Relaxed point defects in La6Sb5Ag (Cmcm)

Each is one defect in a periodic cell, named by the atoms that it adds and removes. Nearby atoms may have rearranged, and its site needn't be the most stable one. Unless it was free, the lattice is the bulk crystal's, which may come from another functional.

One La vacancy (Ag8La47Sb40, net moment 0.8 μB), relaxed in r2SCAN:
95
Lattice="0 0 -9.2887 -9.1738 0 -4.6444 -2.2934 38.9553 0" pbc="T T T"
La -9.18 14.527 -12.751
Sb -9.18 17.816 -12.753
La -9.179 21.118 -12.755
Sb -9.178 24.428 -12.758
La -9.179 27.7 -12.76
Sb -9.178 31.054 -12.762
La -9.179 34.258 -12.765
Sb -9.194 4.524 -12.7
La -9.181 7.931 -12.75
Sb -9.181 11.192 -12.747
Ag -9.093 38.069 -12.743
La -6.887 37.398 -10.491
Ag -6.857 0.878 -10.439
Ag -2.378 0.905 -10.391
La -6.904 4.669 -10.429
Sb -6.89 7.881 -10.422
La -6.89 11.24 -10.426
Sb -6.887 14.512 -10.429
La -6.886 17.823 -10.431
Sb -6.885 21.12 -10.433
La -6.884 24.405 -10.436
Sb -6.883 27.718 -10.438
La -6.883 30.952 -10.44
Sb -6.872 34.262 -10.444
Ag -4.752 38.082 -8.152
La -4.833 1.49 -8.128
Sb -9.195 4.648 -8.117
Sb -4.595 4.632 -8.079
La -9.181 7.982 -8.094
La -4.604 7.971 -8.101
Sb -9.181 11.22 -8.103
Sb -4.595 11.216 -8.103
La -9.18 14.537 -8.105
La -4.594 14.535 -8.106
Sb -9.18 17.822 -8.108
Sb -4.593 17.82 -8.108
La -9.179 21.121 -8.111
La -4.591 21.119 -8.111
Sb -9.178 24.432 -8.113
Sb -4.59 24.428 -8.113
La -9.179 27.704 -8.116
La -4.588 27.699 -8.115
Sb -4.586 31.047 -8.117
Sb -9.18 31.066 -8.119
La -4.58 34.246 -8.119
La -9.181 34.277 -8.121
Ag -9.299 38.022 -8.114
La -9.15 1.513 -7.896
La -2.336 37.605 -6.031
La -2.301 4.78 -5.789
Sb -6.89 7.876 -5.775
Sb -2.303 7.931 -5.776
La -6.888 11.238 -5.779
La -2.301 11.256 -5.783
Sb -6.887 14.511 -5.783
Sb -2.3 14.522 -5.784
La -6.886 17.823 -5.786
La -2.299 17.829 -5.786
Sb -6.885 21.121 -5.789
Sb -2.298 21.127 -5.789
La -6.885 24.406 -5.791
La -2.297 24.416 -5.791
Sb -6.884 27.721 -5.793
Sb -2.296 27.746 -5.793
La -6.882 30.958 -5.797
La -2.295 31 -5.797
Sb -6.884 34.278 -5.798
Sb -2.292 34.422 -5.797
La -6.825 37.408 -5.839
Ag -6.768 0.861 -5.726
La -6.924 4.654 -5.734
Ag -9.147 1.894 -4.602
Sb -4.584 4.636 -3.456
Sb -4.595 11.217 -3.458
La -4.593 14.536 -3.461
Sb -4.593 17.821 -3.464
La -4.591 21.12 -3.467
Sb -4.59 24.43 -3.469
La -4.588 27.702 -3.472
Sb -4.585 31.058 -3.476
La -4.574 34.257 -3.477
Ag -4.521 38.143 -3.524
La -4.548 1.495 -3.391
La -4.597 7.977 -3.448
La -2.295 30.987 -1.152
La -2.277 4.648 -1.088
Sb -2.302 7.874 -1.132
La -2.301 11.236 -1.134
Sb -2.3 14.51 -1.139
La -2.299 17.824 -1.142
Sb -2.298 21.123 -1.144
La -2.297 24.412 -1.147
Sb -2.296 27.737 -1.149
Sb -2.297 34.366 -1.146
La -2.277 37.572 -0.993

One Ag vacancy (Ag7La48Sb40, net moment 1.5 μB), relaxed in r2SCAN:
95
Lattice="0 0 -9.2887 -9.1738 0 -4.6444 -2.2934 38.9553 0" pbc="T T T"
La -9.219 1.566 -12.772
Sb -9.168 4.712 -12.772
La -9.174 8.041 -12.772
Sb -9.173 11.267 -12.772
La -9.173 14.567 -12.772
Sb -9.174 17.835 -12.772
La -9.174 21.114 -12.772
Sb -9.175 24.4 -12.772
La -9.175 27.649 -12.772
Sb -9.175 30.958 -12.772
La -9.175 34.094 -12.772
Ag -6.879 0.758 -10.493
La -6.879 4.787 -10.454
Sb -6.893 34.257 -10.462
Sb -6.879 7.964 -10.45
La -6.879 11.295 -10.45
Sb -6.88 14.549 -10.45
La -6.88 17.84 -10.45
Sb -6.88 21.12 -10.45
La -6.882 24.389 -10.449
Sb -6.881 27.689 -10.45
La -6.879 30.916 -10.445
La -6.73 37.413 -10.361
La -9.239 1.55 -8.128
La -4.518 1.55 -8.128
Sb -9.16 4.705 -8.128
Sb -4.599 4.705 -8.128
La -9.174 8.039 -8.128
La -4.583 8.039 -8.128
Sb -9.173 11.266 -8.128
Sb -4.587 11.266 -8.128
La -9.173 14.568 -8.128
La -4.586 14.567 -8.128
Sb -9.174 17.837 -8.128
Sb -4.587 17.836 -8.128
La -9.174 21.118 -8.128
La -4.587 21.117 -8.128
Sb -9.175 24.411 -8.128
Sb -4.588 24.408 -8.128
La -9.175 27.668 -8.128
La -4.588 27.662 -8.128
Sb -9.175 31.012 -8.128
Sb -4.587 30.999 -8.128
La -9.175 34.209 -8.128
La -4.586 34.194 -8.128
Ag -9.174 38.042 -8.128
Ag -4.521 38.05 -8.128
La -6.73 37.413 -5.894
Ag -6.879 0.758 -5.762
Ag -2.293 0.959 -5.805
La -6.879 4.787 -5.802
La -2.292 4.756 -5.805
Sb -6.879 7.964 -5.806
Sb -2.292 7.955 -5.806
La -6.879 11.295 -5.805
La -2.292 11.292 -5.805
Sb -6.88 14.549 -5.806
Sb -2.293 14.547 -5.805
La -6.88 17.84 -5.806
La -2.293 17.839 -5.805
Sb -6.88 21.12 -5.806
Sb -2.294 21.119 -5.805
La -6.882 24.389 -5.806
La -2.295 24.389 -5.805
Sb -6.881 27.689 -5.806
Sb -2.294 27.689 -5.805
La -6.879 30.916 -5.81
La -2.298 30.916 -5.801
Sb -6.893 34.257 -5.794
Sb -2.283 34.257 -5.817
La -2.444 37.413 -5.717
La -4.538 1.566 -3.483
Sb -4.59 4.712 -3.483
La -4.584 8.041 -3.483
Sb -4.586 11.268 -3.483
La -4.586 14.568 -3.483
Sb -4.587 17.836 -3.483
La -4.587 21.117 -3.483
Sb -4.588 24.408 -3.483
La -4.589 27.662 -3.483
Sb -4.59 30.999 -3.483
La -4.591 34.194 -3.483
Ag -4.653 38.05 -3.483
Ag -2.293 0.959 -1.161
La -2.292 4.756 -1.161
Sb -2.292 7.955 -1.161
La -2.292 11.292 -1.161
Sb -2.293 14.547 -1.161
La -2.293 17.839 -1.161
Sb -2.294 21.119 -1.161
La -2.295 24.389 -1.162
Sb -2.294 27.689 -1.161
La -2.298 30.916 -1.165
La -2.444 37.413 -1.249
Sb -2.283 34.257 -1.149

One Sb vacancy (Ag8La48Sb39, net moment 1 μB), relaxed in r2SCAN:
95
Lattice="0 0 -9.2887 -9.1738 0 -4.6444 -2.2934 38.9553 0" pbc="T T T"
Sb -9.326 4.718 -12.772
La -9.296 8.021 -12.772
Sb -9.259 11.272 -12.772
La -9.231 14.427 -12.772
La -9.149 21.257 -12.772
Sb -9.12 24.406 -12.772
La -9.088 27.688 -12.772
Sb -9.055 30.99 -12.772
La -9.013 34.185 -12.772
Ag -9.136 38.078 -12.772
Sb -7.001 7.977 -10.45
Sb -6.95 14.595 -10.469
Sb -6.874 21.079 -10.468
Sb -6.797 27.673 -10.451
Ag -6.92 0.883 -10.449
La -7.043 4.775 -10.45
La -6.964 11.271 -10.442
La -6.843 17.837 -10.377
La -6.822 24.409 -10.441
La -6.759 30.918 -10.449
Sb -6.73 34.237 -10.45
La -11.234 37.391 -10.448
La -6.647 37.391 -10.45
La -4.82 1.57 -8.128
La -0.233 1.567 -8.128
Sb -9.325 4.723 -8.128
Sb -4.739 4.723 -8.128
La -9.296 8.036 -8.128
La -4.708 8.033 -8.128
Sb -9.259 11.286 -8.128
Sb -4.673 11.288 -8.128
La -9.227 14.55 -8.128
La -4.632 14.534 -8.128
Sb -9.19 17.837 -8.128
Sb -4.58 17.836 -8.128
La -9.154 21.126 -8.128
La -4.557 21.14 -8.128
Sb -9.121 24.389 -8.128
Sb -4.533 24.388 -8.128
La -9.088 27.671 -8.128
La -4.5 27.674 -8.128
Sb -9.055 30.984 -8.128
Sb -4.468 30.985 -8.128
La -9.013 34.18 -8.128
La -4.426 34.181 -8.128
Ag -9.135 38.08 -8.128
Ag -4.549 38.078 -8.128
La -6.843 17.837 -5.878
Ag -6.92 0.883 -5.806
Ag -2.333 0.883 -5.805
La -7.043 4.775 -5.806
La -2.457 4.774 -5.805
Sb -7.001 7.977 -5.805
Sb -2.414 7.976 -5.806
La -6.964 11.271 -5.813
La -2.385 11.27 -5.797
Sb -6.95 14.595 -5.786
Sb -2.334 14.589 -5.822
Sb -6.874 21.079 -5.787
Sb -2.256 21.073 -5.826
La -6.822 24.409 -5.815
La -2.245 24.408 -5.797
Sb -6.797 27.673 -5.804
Sb -2.209 27.673 -5.806
La -6.759 30.918 -5.806
La -2.173 30.917 -5.805
Sb -6.73 34.237 -5.806
Sb -2.144 34.237 -5.805
La -11.234 37.391 -5.807
La -6.647 37.391 -5.805
La -2.363 17.831 -5.733
La -4.821 1.569 -3.483
La -0.233 1.57 -3.483
Sb -4.739 4.722 -3.483
La -4.71 8.033 -3.483
Sb -4.673 11.287 -3.483
La -4.65 14.535 -3.483
Sb -4.626 17.837 -3.483
La -4.574 21.141 -3.483
Sb -4.533 24.387 -3.483
La -4.502 27.675 -3.483
Sb -4.468 30.984 -3.483
La -4.426 34.181 -3.483
Ag -4.549 38.08 -3.483
Ag -2.333 0.883 -1.162
La -2.457 4.774 -1.161
Sb -2.414 7.976 -1.161
La -2.385 11.27 -1.169
La -2.363 17.831 -1.234
La -2.245 24.408 -1.17
Sb -2.209 27.673 -1.16
La -2.173 30.917 -1.161
Sb -2.144 34.237 -1.161
Sb -2.334 14.589 -1.144
Sb -2.256 21.073 -1.141
